Relaxed structures from a DFT study of a 5-layer stack of WS2 in AbA BcB CbC AcA CbC stacking; sites lettered from the bottom, anions in capitals

They can include metastable forms, forms that only their symmetry keeps from distorting, and reference structures, such as a clean host or a free molecule. Many lattices were held, and may come from another functional.

A free-standing sheet (10 S and 5 W atoms), relaxed in r2SCAN+rVV10:
15
Lattice="2.7482 -1.5867 0 2.7482 1.5867 0 0 0 43" pbc="T T F"
S 0 0 7.423
W 1.832 0 8.987
S 0 0 10.552
S 1.832 0 13.681
W 3.664 0 15.246
S 1.832 0 16.811
S 3.664 0 19.938
W 1.832 0 21.504
S 3.664 0 23.068
S 0 0 26.187
W 3.664 0 27.752
S 0 0 29.317
S 3.664 0 32.446
W 1.832 0 34.011
S 3.664 0 35.576

A free-standing sheet (10 S and 5 W atoms), relaxed in rev-vdW-DF2:
15
Lattice="2.7455 -1.5851 0 2.7455 1.5851 0 0 0 43" pbc="T T F"
S 0 0 7.499
W 1.83 0 9.078
S 0 0 10.657
S 1.83 0 13.708
W 3.661 0 15.287
S 1.83 0 16.867
S 3.661 0 19.922
W 1.83 0 21.503
S 3.661 0 23.081
S 0 0 26.132
W 3.661 0 27.711
S 0 0 29.291
S 3.661 0 32.342
W 1.83 0 33.921
S 3.661 0 35.5

A free-standing sheet (10 S and 5 W atoms), relaxed in optB86b-vdW:
15
Lattice="2.7439 -1.5842 0 2.7439 1.5842 0 0 0 43" pbc="T T F"
S 0 0 7.462
W 1.829 0 9.041
S 0 0 10.622
S 1.829 0 13.689
W 3.659 0 15.268
S 1.829 0 16.849
S 3.659 0 19.923
W 1.829 0 21.504
S 3.659 0 23.083
S 0 0 26.149
W 3.659 0 27.729
S 0 0 29.31
S 3.659 0 32.378
W 1.829 0 33.957
S 3.659 0 35.536

A free-standing sheet (10 S and 5 W atoms), relaxed in LDA:
15
Lattice="2.7114 -1.5654 0 2.7114 1.5654 0 0 0 43" pbc="T T F"
S 0 0 7.788
W 1.808 0 9.352
S 0 0 10.919
S 1.808 0 13.856
W 3.615 0 15.422
S 1.808 0 16.989
S 3.615 0 19.933
W 1.808 0 21.5
S 3.615 0 23.066
S 0 0 26.011
W 3.615 0 27.577
S 0 0 29.143
S 3.615 0 32.083
W 1.808 0 33.649
S 3.615 0 35.214
